Relaxed structures from a DFT study of P on Te's site in free-standing monolayer GaTe

They can include metastable forms and reference structures, such as a clean host or a free molecule. Learned potentials proposed many of the starting structures, and made any amorphous part.

A slab (Ga72PTe71, charge +2, net moment 1 μB), relaxed in r2SCAN+rVV10:
144
Lattice="24.3866 0 0 -12.1933 21.1194 0 0 0 21" pbc="T T F"
Te 0.001 2.347 8.02
Te 8.133 2.349 8.015
Te 16.254 2.349 8.014
Te 12.194 2.352 8.028
Te 6.105 5.872 8.01
Te 10.16 5.859 8.048
Te 14.229 5.86 8.046
Te 18.281 5.873 8.007
Te -4.067 9.391 8.014
Te 0.001 9.402 8.005
Te 4.066 9.391 8.015
Te 16.266 9.388 8.048
Te -6.099 12.905 8.026
Te -2.038 12.901 8.045
Te 2.039 12.901 8.04
Te 6.098 12.906 8.026
Te -8.127 16.423 8.014
Te -4.073 16.424 8.047
Te 4.073 16.424 8.039
Te 8.126 16.424 8.014
Te 12.194 16.418 8.01
Te -6.085 19.94 8.006
Te 6.085 19.939 8.004
Te -2.034 19.956 8.049
Te 2.035 19.955 8.046
Te 4.086 2.347 8.058
Te 20.301 2.347 8.058
Te -2.042 5.887 8.059
Te 2.043 5.886 8.058
Te 8.12 9.388 8.056
Te 12.195 9.385 8.083
Te 10.156 12.914 8.057
Te 14.233 12.913 8.051
Te 0.001 16.426 8.077
Te -10.149 19.929 8.057
Te 10.15 19.929 8.056
Ga 0 -0.001 9.244
Ga -2.033 3.521 9.244
Ga 2.034 3.521 9.245
Ga 8.119 0.012 9.289
Ga 12.195 0.015 9.294
Ga 16.269 0.011 9.288
Ga 6.13 3.541 9.289
Ga 10.16 3.507 9.299
Ga 14.228 3.509 9.298
Ga 18.256 3.543 9.288
Ga 8.126 7.034 9.294
Ga 12.195 7.021 9.298
Ga 16.262 7.038 9.294
Ga 0.001 7.077 9.278
Ga 4.099 7.059 9.289
Ga 20.286 7.059 9.288
Ga -2.036 10.548 9.288
Ga -6.084 10.566 9.298
Ga 2.036 10.551 9.289
Ga 6.081 10.568 9.298
Ga 10.149 10.567 9.296
Ga 14.243 10.568 9.297
Ga -8.115 14.089 9.298
Ga -4.075 14.072 9.294
Ga 0.002 14.06 9.29
Ga 4.073 14.076 9.294
Ga 8.114 14.09 9.297
Ga 12.197 14.087 9.293
Ga -6.11 17.604 9.289
Ga -2.046 17.608 9.29
Ga 2.051 17.608 9.29
Ga 6.107 17.603 9.288
Ga 10.162 17.562 9.287
Ga 14.226 17.563 9.288
Ga -8.099 21.103 9.278
Ga 8.098 21.102 9.277
Ga 8.114 0.013 11.717
Ga 12.195 0.016 11.724
Ga 16.273 0.012 11.716
Ga 0 0.136 11.733
Ga -1.915 3.453 11.734
Ga 1.916 3.453 11.735
Ga 6.099 3.537 11.713
Ga 10.153 3.506 11.727
Ga 14.235 3.508 11.726
Ga 18.288 3.539 11.712
Ga 4.08 7.034 11.713
Ga 8.121 7.031 11.726
Ga 12.195 7.02 11.732
Ga 16.267 7.035 11.725
Ga 20.306 7.034 11.712
Ga 0.001 7.065 11.706
Ga -2.034 10.543 11.716
Ga 2.034 10.546 11.716
Ga -6.08 10.56 11.726
Ga 6.077 10.562 11.726
Ga 10.148 10.567 11.733
Ga 14.244 10.568 11.732
Ga -8.118 14.096 11.726
Ga -4.075 14.072 11.723
Ga 0.002 14.059 11.725
Ga 4.073 14.075 11.722
Ga 8.116 14.098 11.726
Ga 12.197 14.093 11.725
Ga -6.113 17.607 11.717
Ga -2.047 17.609 11.726
Ga 2.052 17.609 11.725
Ga 6.11 17.606 11.715
Ga 10.174 17.591 11.712
Ga 14.214 17.591 11.712
Ga -8.109 21.109 11.706
Ga 8.108 21.108 11.705
P 0 2.347 12.443
Te 4.026 2.35 12.912
Te 20.36 2.35 12.909
Te -2.015 5.833 12.909
Te 2.016 5.833 12.91
Te 12.195 9.386 12.945
Te 0.002 16.426 12.938
Te -10.182 19.979 12.911
Te 10.183 19.979 12.91
Te 8.109 2.347 12.994
Te 16.278 2.347 12.992
Te 12.194 2.351 12.994
Te 6.092 5.865 12.996
Te 10.155 5.858 12.976
Te 14.235 5.859 12.977
Te 18.294 5.865 12.996
Te -4.054 9.37 12.992
Te 0.001 9.386 12.988
Te 4.053 9.37 12.992
Te 8.117 9.384 12.968
Te 16.27 9.384 12.975
Te -6.098 12.905 12.994
Te -2.037 12.895 12.967
Te 2.039 12.895 12.972
Te 6.096 12.907 12.994
Te 10.157 12.919 12.966
Te 14.231 12.918 12.972
Te -8.138 16.445 12.993
Te -4.078 16.427 12.965
Te 4.079 16.427 12.972
Te 8.138 16.446 12.991
Te 12.194 16.434 12.993
Te -6.099 19.948 12.988
Te 6.099 19.947 12.987
Te -2.039 19.959 12.964
Te 2.041 19.958 12.965

A slab (Ga72PTe71, charge +1), relaxed in r2SCAN+rVV10:
144
Lattice="24.3866 0 0 -12.1933 21.1194 0 0 0 21" pbc="T T F"
Te 0.001 2.347 8.023
Te 8.138 2.346 8.022
Te 12.193 2.349 8.04
Te 16.249 2.346 8.02
Te 6.113 5.876 8.008
Te 10.165 5.868 8.037
Te 14.222 5.868 8.036
Te 18.274 5.877 8.007
Te -4.068 9.396 8.021
Te 0 9.409 8.007
Te 4.068 9.396 8.022
Te 8.132 9.39 8.037
Te 12.194 9.387 8.038
Te 16.255 9.391 8.037
Te -6.098 12.907 8.04
Te -2.033 12.91 8.032
Te 2.033 12.91 8.032
Te 6.098 12.907 8.04
Te 10.16 12.904 8.038
Te 14.227 12.904 8.038
Te -8.123 16.42 8.023
Te -4.062 16.425 8.033
Te 0 16.427 8.034
Te 4.063 16.425 8.032
Te 8.124 16.42 8.022
Te 12.194 16.409 8.009
Te -6.078 19.936 8.009
Te -2.03 19.946 8.032
Te 2.029 19.946 8.031
Te 6.078 19.936 8.007
Te 4.09 2.346 8.063
Te 20.298 2.347 8.063
Te -2.043 5.889 8.062
Te 2.044 5.889 8.062
Te -10.148 19.926 8.063
Te 10.149 19.926 8.063
Ga -2.034 3.522 9.243
Ga 2.036 3.523 9.245
Ga -12.193 21.116 9.246
Ga 8.136 0.001 9.289
Ga 12.193 0.001 9.295
Ga 16.251 0.001 9.287
Ga 6.136 3.547 9.287
Ga 10.163 3.524 9.297
Ga 14.224 3.523 9.296
Ga 18.25 3.547 9.285
Ga 8.138 7.046 9.294
Ga 12.194 7.044 9.3
Ga 16.249 7.046 9.293
Ga 0.001 7.084 9.275
Ga 4.107 7.062 9.286
Ga 20.28 7.062 9.286
Ga -6.1 10.561 9.297
Ga -2.036 10.566 9.288
Ga 2.037 10.566 9.288
Ga 6.1 10.561 9.297
Ga 10.164 10.559 9.3
Ga 14.223 10.559 9.3
Ga -8.13 14.077 9.298
Ga -4.064 14.08 9.296
Ga 0 14.081 9.294
Ga 4.065 14.08 9.295
Ga 8.131 14.077 9.297
Ga 12.193 14.071 9.295
Ga -6.093 17.594 9.289
Ga -2.031 17.6 9.295
Ga 2.032 17.6 9.294
Ga 6.094 17.594 9.288
Ga 10.164 17.553 9.287
Ga 14.223 17.554 9.287
Ga -8.091 21.098 9.278
Ga 8.091 21.098 9.276
Ga 8.132 0.002 11.715
Ga 12.193 0.002 11.721
Ga 16.255 0.002 11.714
Ga 0.001 0.137 11.733
Ga -1.915 3.452 11.731
Ga 1.915 3.452 11.732
Ga 6.106 3.543 11.71
Ga 10.156 3.522 11.725
Ga 14.231 3.522 11.724
Ga 18.28 3.543 11.708
Ga 4.088 7.037 11.71
Ga 8.132 7.043 11.722
Ga 12.194 7.042 11.727
Ga 16.254 7.043 11.721
Ga 20.299 7.037 11.709
Ga 0.001 7.072 11.703
Ga -6.095 10.555 11.725
Ga -2.034 10.562 11.715
Ga 2.035 10.562 11.715
Ga 6.096 10.555 11.725
Ga 10.163 10.56 11.727
Ga 14.224 10.56 11.727
Ga -8.133 14.084 11.726
Ga -4.065 14.08 11.722
Ga 0 14.08 11.721
Ga 4.065 14.08 11.722
Ga 8.133 14.084 11.725
Ga 12.193 14.077 11.723
Ga -6.096 17.597 11.716
Ga -2.032 17.6 11.721
Ga 2.033 17.6 11.721
Ga 6.097 17.597 11.715
Ga 10.176 17.582 11.711
Ga 14.211 17.582 11.711
Ga -8.101 21.104 11.705
Ga 8.101 21.104 11.703
P 0 2.348 12.443
Te 4.029 2.35 12.902
Te 20.357 2.35 12.899
Te -2.016 5.835 12.899
Te 2.017 5.835 12.9
Te -10.18 19.976 12.902
Te 10.181 19.977 12.901
Te 8.113 2.345 12.982
Te 12.194 2.348 12.979
Te 16.274 2.345 12.98
Te 6.099 5.869 12.992
Te 10.159 5.867 12.984
Te 14.228 5.867 12.984
Te 18.288 5.869 12.991
Te -4.054 9.374 12.981
Te 0 9.392 12.982
Te 4.055 9.374 12.981
Te 8.128 9.386 12.984
Te 12.194 9.387 12.989
Te 16.259 9.386 12.984
Te -6.097 12.906 12.98
Te -2.032 12.903 12.98
Te 2.033 12.903 12.98
Te 6.097 12.907 12.98
Te 10.162 12.909 12.985
Te 14.225 12.909 12.985
Te -8.135 16.442 12.982
Te -4.067 16.428 12.98
Te 0 16.427 12.981
Te 4.068 16.428 12.979
Te 8.135 16.442 12.982
Te 12.193 16.424 12.993
Te -6.091 19.944 12.984
Te -2.035 19.949 12.98
Te 2.036 19.949 12.979
Te 6.092 19.944 12.982

A slab (Ga72PTe71, net moment 1 μB), relaxed in r2SCAN+rVV10:
144
Lattice="24.3866 0 0 -12.1933 21.1194 0 0 0 21" pbc="T T F"
Te 0.001 2.347 7.996
Te 4.073 2.346 8.04
Te 8.132 2.348 8.047
Te 16.255 2.348 8.048
Te 20.314 2.346 8.041
Te -2.036 5.874 8.042
Te 2.036 5.875 8.039
Te 6.102 5.87 8.039
Te 18.285 5.87 8.039
Te 0 9.397 8.031
Te 4.067 9.389 8.049
Te -2.033 12.907 8.048
Te 2.033 12.908 8.048
Te -8.128 16.424 8.046
Te -4.064 16.425 8.047
Te 0 16.426 8.047
Te 4.064 16.425 8.047
Te 8.128 16.423 8.046
Te 12.194 16.42 8.037
Te -10.157 19.94 8.045
Te -6.087 19.941 8.029
Te -2.03 19.947 8.047
Te 2.03 19.947 8.047
Te 6.088 19.941 8.03
Te 10.156 19.939 8.046
Te 12.194 2.35 8.056
Te 10.163 5.868 8.057
Te 14.224 5.868 8.058
Te -4.066 9.388 8.05
Te 8.131 9.388 8.057
Te 12.194 9.387 8.061
Te 16.257 9.388 8.059
Te -6.099 12.905 8.057
Te 6.099 12.905 8.056
Te 10.161 12.905 8.057
Te 14.226 12.905 8.058
Ga 0 0.013 9.278
Ga 8.128 -0.001 9.302
Ga 12.193 0.001 9.308
Ga 16.258 -0.001 9.303
Ga -2.02 3.514 9.274
Ga 2.023 3.516 9.273
Ga 6.1 3.525 9.3
Ga 10.16 3.521 9.314
Ga 14.227 3.521 9.316
Ga 18.287 3.526 9.301
Ga 4.072 7.04 9.301
Ga 8.128 7.04 9.312
Ga 12.193 7.041 9.32
Ga 16.259 7.04 9.313
Ga 20.315 7.04 9.303
Ga 0 7.053 9.288
Ga -6.096 10.559 9.317
Ga -2.031 10.56 9.305
Ga 2.031 10.56 9.305
Ga 6.097 10.559 9.315
Ga 10.161 10.56 9.319
Ga 14.226 10.561 9.32
Ga -8.129 14.082 9.314
Ga -4.065 14.08 9.309
Ga 0 14.08 9.306
Ga 4.065 14.08 9.309
Ga 8.13 14.081 9.314
Ga 12.194 14.082 9.312
Ga -6.096 17.601 9.303
Ga -2.032 17.6 9.305
Ga 2.032 17.6 9.305
Ga 6.096 17.6 9.303
Ga 10.164 17.59 9.302
Ga 14.222 17.593 9.3
Ga -8.117 21.113 9.289
Ga 8.116 21.114 9.289
Ga 4.069 0.001 11.713
Ga 8.122 0 11.729
Ga 12.193 0.001 11.733
Ga 16.264 0 11.729
Ga 20.321 -0.001 11.714
Ga 0.001 0.161 11.731
Ga -1.895 3.442 11.726
Ga 1.895 3.441 11.725
Ga 6.071 3.523 11.725
Ga 10.152 3.519 11.741
Ga 14.235 3.518 11.742
Ga 18.314 3.523 11.725
Ga 0.002 7.042 11.713
Ga 4.054 7.016 11.726
Ga 8.123 7.037 11.738
Ga 12.193 7.039 11.745
Ga 16.263 7.037 11.739
Ga 20.333 7.016 11.727
Ga -6.09 10.552 11.743
Ga -2.029 10.554 11.732
Ga 2.03 10.554 11.731
Ga 6.09 10.553 11.741
Ga 10.16 10.561 11.745
Ga 14.227 10.561 11.745
Ga -8.131 14.09 11.74
Ga -4.064 14.08 11.734
Ga 0 14.078 11.732
Ga 4.064 14.08 11.734
Ga 8.132 14.09 11.741
Ga 12.193 14.088 11.738
Ga -6.1 17.606 11.73
Ga -2.033 17.6 11.731
Ga 2.034 17.601 11.731
Ga 6.1 17.605 11.729
Ga 10.177 17.622 11.726
Ga 14.21 17.62 11.724
P 0 2.35 12.555
Te 20.374 2.35 12.942
Te 4.013 2.35 12.943
Te -2.007 5.82 12.943
Te 2.009 5.82 12.943
Te -10.187 19.99 12.94
Te 10.189 19.99 12.942
Te 8.107 2.346 12.988
Te 12.193 2.346 12.994
Te 16.28 2.346 12.988
Te 6.088 5.861 12.992
Te 10.157 5.865 12.999
Te 14.23 5.865 13
Te 18.298 5.861 12.994
Te -4.052 9.367 12.99
Te 0.001 9.378 12.989
Te 4.053 9.368 12.989
Te 8.125 9.384 12.999
Te 12.193 9.387 13.004
Te 16.261 9.384 13
Te -6.096 12.907 12.995
Te -2.032 12.902 12.99
Te 2.032 12.902 12.99
Te 6.096 12.907 12.994
Te 10.162 12.912 12.998
Te 14.225 12.912 12.998
Te -8.139 16.447 12.988
Te -4.068 16.429 12.988
Te 0 16.427 12.99
Te 4.068 16.429 12.989
Te 8.139 16.447 12.988
Te 12.194 16.437 12.995
Te -2.036 19.949 12.988
Te 2.036 19.949 12.988
Te -6.102 19.951 12.989
Te 6.103 19.95 12.988

A slab (Ga72PTe71, charge -1), relaxed in r2SCAN+rVV10:
144
Lattice="24.3866 0 0 -12.1933 21.1194 0 0 0 21" pbc="T T F"
Te 0 2.347 7.975
Te 4.048 2.349 8.071
Te 8.122 2.347 8.08
Te 12.193 2.349 8.088
Te 16.264 2.347 8.079
Te 20.339 2.349 8.067
Te -2.028 5.849 8.074
Te 2.028 5.85 8.073
Te 6.092 5.863 8.077
Te 10.159 5.865 8.089
Te 14.227 5.865 8.089
Te 18.295 5.863 8.076
Te -4.063 9.38 8.079
Te 0 9.384 8.068
Te 4.063 9.38 8.079
Te 8.128 9.384 8.089
Te 12.194 9.385 8.093
Te 16.259 9.384 8.089
Te -6.099 12.903 8.088
Te -2.033 12.905 8.08
Te 2.033 12.905 8.08
Te 6.099 12.903 8.087
Te 10.162 12.907 8.088
Te 14.225 12.907 8.088
Te -8.132 16.429 8.077
Te -4.066 16.425 8.08
Te 0 16.426 8.082
Te 4.065 16.425 8.079
Te 8.132 16.428 8.075
Te 12.194 16.43 8.071
Te -6.098 19.946 8.065
Te -2.033 19.947 8.081
Te 2.032 19.947 8.079
Te 6.097 19.946 8.064
Te -10.172 19.956 8.072
Te 10.171 19.956 8.07
Ga 4.053 0.002 9.327
Ga 8.117 -0.002 9.332
Ga 12.193 -0.002 9.337
Ga 20.329 0.005 9.325
Ga 6.071 3.509 9.333
Ga 10.151 3.514 9.342
Ga 14.235 3.514 9.341
Ga 18.317 3.509 9.33
Ga -4.046 7.023 9.332
Ga -0.001 7.03 9.328
Ga 4.046 7.024 9.332
Ga 8.117 7.031 9.342
Ga 12.193 7.034 9.346
Ga 16.27 7.031 9.341
Ga -6.088 10.553 9.342
Ga -2.028 10.552 9.332
Ga 2.027 10.552 9.332
Ga 6.089 10.553 9.341
Ga 10.158 10.561 9.346
Ga 14.229 10.561 9.346
Ga -8.129 14.09 9.341
Ga -4.064 14.079 9.337
Ga 0 14.076 9.336
Ga 4.064 14.079 9.336
Ga 8.129 14.09 9.34
Ga 12.194 14.096 9.339
Ga -10.166 17.623 9.329
Ga -6.101 17.608 9.331
Ga -2.034 17.6 9.336
Ga 2.034 17.6 9.335
Ga 6.101 17.607 9.33
Ga 10.166 17.62 9.328
Ga 4.074 21.117 9.331
Ga -0.003 0.053 9.357
Ga -1.985 3.491 9.358
Ga 1.987 3.493 9.357
Ga 4.05 0.011 11.753
Ga 12.194 -0.002 11.762
Ga 20.344 0.011 11.751
Ga 0.003 0.293 11.784
Ga -1.783 3.375 11.785
Ga 1.781 3.375 11.784
Ga 6.038 3.505 11.757
Ga 10.145 3.513 11.768
Ga 14.243 3.513 11.767
Ga 18.348 3.507 11.756
Ga -4.024 6.997 11.756
Ga 0.001 7.016 11.754
Ga 4.024 6.997 11.757
Ga 8.11 7.028 11.767
Ga 12.193 7.034 11.772
Ga 16.277 7.028 11.766
Ga -6.083 10.547 11.767
Ga -2.023 10.547 11.758
Ga 2.025 10.547 11.758
Ga 6.083 10.547 11.767
Ga 10.157 10.562 11.771
Ga 14.23 10.562 11.771
Ga -8.132 14.097 11.767
Ga -4.064 14.079 11.762
Ga 0 14.075 11.762
Ga 4.064 14.08 11.761
Ga 8.132 14.097 11.765
Ga 12.193 14.102 11.765
Ga -6.104 17.612 11.758
Ga -2.035 17.6 11.762
Ga 2.036 17.601 11.761
Ga 6.104 17.612 11.756
Ga -10.179 17.656 11.754
Ga 10.18 17.658 11.753
Ga -4.078 21.117 11.758
Ga 4.08 21.117 11.757
P 0.001 2.35 12.912
Te 3.99 2.35 12.984
Te 8.099 2.346 13.011
Te 12.194 2.347 13.017
Te 16.289 2.346 13.009
Te 20.397 2.35 12.982
Te -2 5.8 12.982
Te 2.001 5.801 12.982
Te 6.079 5.856 13.014
Te 10.154 5.863 13.022
Te 14.233 5.863 13.022
Te 18.308 5.855 13.014
Te -4.049 9.36 13.011
Te 0 9.375 13.012
Te 4.05 9.36 13.012
Te 8.123 9.381 13.021
Te 12.193 9.386 13.025
Te 16.264 9.381 13.022
Te -6.098 12.905 13.016
Te -2.033 12.9 13.015
Te 2.034 12.9 13.014
Te 6.098 12.905 13.015
Te 10.163 12.914 13.02
Te 14.224 12.914 13.021
Te -4.07 16.428 13.014
Te 0.001 16.426 13.016
Te 4.071 16.428 13.013
Te 12.193 16.447 13.012
Te -8.144 16.452 13.01
Te 8.145 16.452 13.008
Te -2.036 19.949 13.015
Te 2.038 19.949 13.014
Te -10.201 20.006 12.978
Te -6.106 19.951 13.015
Te 6.108 19.951 13.01
Te 10.203 20.005 12.978

A slab (Ga72PTe71, charge -1), relaxed in HSE06:
144
Lattice="24.5458 0 0 -12.2729 21.2573 0 0 0 21" pbc="T T F"
Te 0 2.362 7.978
Te 4.075 2.364 8.063
Te 8.176 2.362 8.071
Te 12.273 2.363 8.075
Te 16.37 2.362 8.072
Te 20.471 2.364 8.062
Te -2.04 5.889 8.064
Te 2.04 5.889 8.063
Te 6.132 5.902 8.066
Te 10.226 5.904 8.075
Te 14.32 5.904 8.076
Te 18.414 5.902 8.067
Te -4.089 9.442 8.072
Te 0 9.446 8.061
Te 4.089 9.442 8.072
Te 8.18 9.447 8.075
Te 12.273 9.448 8.077
Te 16.366 9.446 8.075
Te -6.138 12.99 8.075
Te -2.046 12.99 8.07
Te 2.046 12.99 8.07
Te 6.138 12.99 8.076
Te 10.227 12.993 8.076
Te 14.318 12.993 8.076
Te -8.186 16.538 8.072
Te -4.092 16.533 8.07
Te 0 16.533 8.071
Te 4.092 16.533 8.07
Te 8.186 16.538 8.072
Te 12.273 16.539 8.067
Te -10.238 20.089 8.064
Te -6.137 20.077 8.06
Te -2.046 20.077 8.069
Te 2.046 20.077 8.07
Te 6.138 20.077 8.061
Te 10.237 20.088 8.063
Ga 4.082 0.005 9.316
Ga 8.174 -0.002 9.317
Ga 12.273 -0.002 9.32
Ga 16.372 -0.002 9.318
Ga 20.464 0.005 9.316
Ga -2.003 3.517 9.349
Ga 2.003 3.518 9.348
Ga 6.112 3.534 9.317
Ga 10.22 3.538 9.323
Ga 14.326 3.538 9.324
Ga 18.435 3.534 9.317
Ga -4.071 7.068 9.318
Ga 0 7.074 9.317
Ga 4.071 7.068 9.318
Ga 8.17 7.079 9.321
Ga 12.273 7.082 9.324
Ga 16.375 7.079 9.321
Ga -6.128 10.624 9.323
Ga -2.04 10.622 9.318
Ga 2.04 10.622 9.318
Ga 6.128 10.624 9.323
Ga 10.224 10.63 9.324
Ga 14.321 10.63 9.324
Ga -8.182 14.181 9.323
Ga -4.09 14.172 9.32
Ga 0 14.169 9.32
Ga 4.089 14.172 9.321
Ga 8.181 14.181 9.324
Ga 12.273 14.185 9.321
Ga -10.233 17.74 9.318
Ga -6.139 17.722 9.317
Ga -2.047 17.715 9.319
Ga 2.047 17.715 9.32
Ga 6.139 17.722 9.318
Ga 10.233 17.74 9.319
Ga -0.001 0.048 9.35
Ga 4.072 0.011 11.769
Ga 8.169 -0.001 11.769
Ga 12.273 -0.002 11.772
Ga 16.377 -0.001 11.77
Ga 20.474 0.01 11.77
Ga -0.001 0.29 11.804
Ga -1.794 3.398 11.803
Ga 1.794 3.398 11.802
Ga 6.075 3.528 11.768
Ga 10.212 3.536 11.775
Ga 14.334 3.536 11.775
Ga 18.47 3.528 11.768
Ga -4.048 7.039 11.769
Ga 4.048 7.039 11.769
Ga 0 7.064 11.77
Ga 8.164 7.075 11.773
Ga 12.273 7.081 11.776
Ga 16.382 7.075 11.773
Ga -6.123 10.618 11.775
Ga -2.038 10.618 11.77
Ga 2.038 10.618 11.77
Ga 6.123 10.618 11.775
Ga 10.223 10.631 11.776
Ga 14.322 10.631 11.776
Ga -8.184 14.188 11.775
Ga -4.09 14.172 11.772
Ga 0 14.168 11.772
Ga 4.09 14.172 11.772
Ga 8.184 14.188 11.776
Ga 12.273 14.192 11.773
Ga -6.142 17.726 11.769
Ga -2.049 17.716 11.772
Ga 2.049 17.716 11.772
Ga 6.142 17.725 11.77
Ga -10.246 17.775 11.769
Ga 10.246 17.776 11.77
P 0.001 2.363 12.925
Te 4.02 2.366 12.994
Te 8.154 2.362 13.012
Te 12.273 2.362 13.019
Te 16.391 2.362 13.012
Te 20.525 2.366 12.994
Te -2.014 5.842 12.996
Te 2.015 5.842 12.996
Te 6.12 5.895 13.017
Te 10.221 5.902 13.021
Te 14.324 5.902 13.021
Te 18.425 5.895 13.017
Te -4.078 9.423 13.012
Te 0 9.439 13.019
Te 4.078 9.423 13.013
Te 8.177 9.443 13.021
Te 12.273 9.447 13.022
Te 16.369 9.443 13.021
Te -6.137 12.99 13.019
Te -2.046 12.986 13.019
Te 2.046 12.986 13.019
Te 6.137 12.99 13.019
Te 10.229 12.997 13.021
Te 14.317 12.997 13.021
Te -4.095 16.535 13.019
Te 0 16.533 13.019
Te 4.094 16.535 13.019
Te -8.196 16.557 13.012
Te 8.196 16.557 13.013
Te 12.273 16.552 13.018
Te -10.266 20.135 12.995
Te -6.144 20.08 13.019
Te -2.049 20.079 13.018
Te 2.048 20.079 13.019
Te 6.144 20.08 13.019
Te 10.266 20.135 12.997

A slab (Ga72PTe71, charge -2, net moment 1 μB), relaxed in r2SCAN+rVV10:
144
Lattice="24.3866 0 0 -12.1933 21.1194 0 0 0 21" pbc="T T F"
Te 0 2.346 7.982
Te 0 9.391 8.049
Te 8.121 2.346 8.08
Te 16.265 2.346 8.08
Te 4.047 2.355 8.056
Te 12.194 2.356 8.063
Te 20.34 2.355 8.055
Te -2.031 5.846 8.056
Te 2.032 5.846 8.055
Te 6.085 5.859 8.054
Te 10.166 5.86 8.063
Te 14.221 5.859 8.064
Te 18.302 5.859 8.054
Te -4.061 9.379 8.08
Te 4.061 9.379 8.079
Te 8.127 9.393 8.062
Te 12.194 9.385 8.085
Te 16.261 9.393 8.062
Te -6.106 12.9 8.063
Te -2.024 12.9 8.056
Te 2.024 12.9 8.056
Te 6.106 12.9 8.062
Te 10.154 12.904 8.063
Te 14.234 12.904 8.062
Te -8.133 16.431 8.08
Te -4.065 16.434 8.056
Te 0 16.425 8.08
Te 4.065 16.435 8.055
Te 8.133 16.431 8.079
Te 12.194 16.439 8.052
Te -6.091 19.943 8.05
Te -2.04 19.941 8.057
Te 2.041 19.942 8.056
Te 6.092 19.942 8.05
Te -10.178 19.956 8.057
Te 10.178 19.956 8.056
Ga 4.057 0.003 9.317
Ga 20.33 0.003 9.317
Ga 6.067 3.515 9.323
Ga 10.159 3.517 9.328
Ga 14.228 3.517 9.328
Ga 18.32 3.516 9.323
Ga -4.046 7.015 9.323
Ga 0 7.031 9.316
Ga 4.047 7.015 9.322
Ga 8.118 7.033 9.321
Ga 12.193 7.028 9.328
Ga 16.269 7.033 9.321
Ga -6.094 10.557 9.327
Ga -2.021 10.557 9.321
Ga 2.022 10.557 9.321
Ga 6.094 10.557 9.326
Ga 10.152 10.564 9.327
Ga 14.235 10.564 9.327
Ga -8.129 14.081 9.327
Ga -4.062 14.08 9.319
Ga 0 14.07 9.323
Ga 4.063 14.08 9.318
Ga 8.129 14.082 9.327
Ga 12.194 14.091 9.32
Ga -10.173 17.625 9.322
Ga -6.093 17.609 9.321
Ga -2.04 17.603 9.323
Ga 2.04 17.603 9.323
Ga 6.093 17.608 9.321
Ga 10.173 17.625 9.322
Ga -4.072 21.11 9.322
Ga 0 21.117 9.319
Ga 4.072 21.11 9.322
Ga 0 0.044 9.357
Ga -1.992 3.496 9.356
Ga 1.993 3.497 9.356
Ga 6.03 3.51 11.75
Ga 18.356 3.509 11.75
Ga -4.023 6.987 11.75
Ga 4.023 6.987 11.749
Ga 2.02 10.553 11.75
Ga 6.096 17.612 11.75
Ga -10.186 17.661 11.749
Ga 10.186 17.661 11.749
Ga 4.049 0.008 11.752
Ga 12.194 -0.002 11.757
Ga 20.339 0.009 11.752
Ga 0.001 0.288 11.786
Ga -1.783 3.375 11.785
Ga 1.781 3.376 11.786
Ga 10.151 3.515 11.756
Ga 14.236 3.515 11.756
Ga 0.001 7.02 11.751
Ga 8.112 7.029 11.758
Ga 12.193 7.027 11.756
Ga 16.275 7.03 11.758
Ga -6.088 10.552 11.756
Ga -2.02 10.553 11.75
Ga 6.089 10.552 11.755
Ga 10.151 10.564 11.755
Ga 14.236 10.565 11.756
Ga -8.131 14.089 11.756
Ga -4.063 14.079 11.757
Ga 0 14.068 11.751
Ga 4.064 14.08 11.756
Ga 8.131 14.09 11.755
Ga 12.194 14.098 11.758
Ga -6.096 17.612 11.75
Ga -2.042 17.604 11.751
Ga 2.042 17.604 11.751
Ga -4.075 21.111 11.75
Ga 4.076 21.111 11.75
P -0.001 2.347 12.91
Te 8.1 2.346 12.99
Te 16.286 2.346 12.99
Te 3.992 2.356 12.988
Te 12.194 2.355 13.016
Te 20.395 2.356 12.988
Te -2.005 5.798 12.987
Te 2.006 5.799 12.988
Te 6.074 5.853 13.015
Te 10.162 5.859 13.018
Te 14.225 5.859 13.017
Te 18.313 5.853 13.016
Te -4.051 9.361 12.989
Te 0 9.384 13.014
Te 4.051 9.361 12.989
Te 8.124 9.39 13.017
Te 12.193 9.385 12.997
Te 16.263 9.39 13.018
Te -6.105 12.901 13.015
Te -2.025 12.897 13.016
Te 2.025 12.897 13.015
Te 6.105 12.901 13.015
Te 10.155 12.908 13.016
Te 14.232 12.908 13.017
Te -8.144 16.449 12.989
Te -4.068 16.436 13.017
Te 0 16.425 12.993
Te 4.068 16.436 13.016
Te 8.144 16.449 12.989
Te 12.194 16.451 13.016
Te -6.097 19.946 13.014
Te -2.043 19.943 13.016
Te 2.043 19.943 13.016
Te 6.099 19.946 13.013
Te -10.206 20.002 12.987
Te 10.206 20.002 12.987
